Relaxed structures: Ru(0001) on TiN(110) (rock salt structure)

The metal film is strained to fit the substrate, and the learned potential PET-MAD placed it. DFT then relaxed the substrate's upper half and the film's two nearest planes, with the rest of the film rigid.

The substrate's slab alone (30 N and 30 Ti atoms), relaxed in r2SCAN+rVV10:
60
Lattice="2.9876 4.2251 0 -8.9629 8.4503 0 0 0 26.9097" pbc="T T F"
N -4.482 4.226 5.5
N -1.494 4.226 5.5
N 1.494 4.226 5.5
N -7.469 8.451 5.5
N -4.482 8.451 5.5
Ti -1.494 2.112 5.639
Ti 1.494 2.112 5.639
Ti -4.482 6.337 5.639
Ti -1.494 6.337 5.639
Ti -4.482 10.562 5.639
N 0 2.112 6.949
Ti -2.989 4.225 6.86
Ti -0.001 4.225 6.86
Ti 2.987 4.225 6.86
N -5.975 6.338 6.949
N -2.988 6.338 6.949
N 0 6.338 6.949
Ti -5.976 8.45 6.86
Ti -2.988 8.45 6.86
N -5.975 10.563 6.949
Ti -1.494 2.113 8.447
Ti 1.494 2.113 8.447
N -4.481 4.225 8.447
N -1.494 4.225 8.447
N 1.494 4.225 8.447
Ti -4.482 6.338 8.447
Ti -1.494 6.338 8.447
N -7.469 8.45 8.447
N -4.481 8.45 8.447
Ti -4.481 10.563 8.447
N 0 2.112 9.945
N -5.975 6.337 9.945
N -2.988 6.338 9.945
N 0 6.338 9.945
N -5.975 10.563 9.945
Ti 0 0 9.971
Ti -2.987 4.225 9.971
Ti 0 4.225 9.971
Ti -5.975 8.45 9.971
Ti -2.987 8.45 9.971
Ti -1.494 2.112 11.543
Ti 1.494 2.112 11.543
N -1.494 4.225 11.459
N 1.494 4.225 11.459
Ti -4.482 6.337 11.543
Ti -1.494 6.337 11.543
N -7.469 8.45 11.459
N -4.482 8.45 11.459
N -1.494 8.45 11.459
Ti -4.482 10.562 11.543
Ti -2.988 4.224 12.769
Ti 0 4.224 12.769
Ti 2.987 4.224 12.769
Ti -5.976 8.45 12.769
Ti -2.988 8.45 12.769
N 0 2.112 12.9
N -5.975 6.337 12.9
N -2.988 6.337 12.9
N 0 6.337 12.9
N -5.975 10.563 12.9

The strained film alone (40 Ru atoms), relaxed in r2SCAN+rVV10:
40
Lattice="2.9876 4.2251 0 -8.9629 8.4503 0 0 0 26.9097" pbc="T T F"
Ru 0.359 2.933 15.261
Ru -2.33 3.356 15.261
Ru 1.853 5.046 15.261
Ru -0.836 5.468 15.261
Ru -3.525 5.891 15.261
Ru -6.214 6.314 15.261
Ru -2.031 8.004 15.261
Ru -4.72 8.426 15.261
Ru -7.409 8.849 15.261
Ru -5.915 10.961 15.261
Ru 0.309 1.364 17.307
Ru 1.803 3.476 17.307
Ru -0.886 3.899 17.307
Ru -3.575 4.321 17.307
Ru 0.608 6.011 17.307
Ru -2.081 6.434 17.307
Ru -4.77 6.856 17.307
Ru -7.459 7.279 17.307
Ru -3.276 8.969 17.307
Ru -5.965 9.391 17.307
Ru 0.363 2.925 19.434
Ru -2.326 3.347 19.434
Ru 1.856 5.037 19.434
Ru -0.832 5.46 19.434
Ru -3.521 5.882 19.434
Ru -6.21 6.305 19.434
Ru -2.028 7.995 19.434
Ru -4.716 8.417 19.434
Ru -7.405 8.84 19.434
Ru -5.911 10.952 19.434
Ru 0.263 1.375 21.562
Ru 1.757 3.488 21.562
Ru -0.932 3.91 21.562
Ru -3.621 4.333 21.562
Ru 0.562 6.023 21.562
Ru -2.127 6.446 21.562
Ru -4.816 6.868 21.562
Ru -7.505 7.291 21.562
Ru -3.322 8.981 21.562
Ru -6.011 9.403 21.562
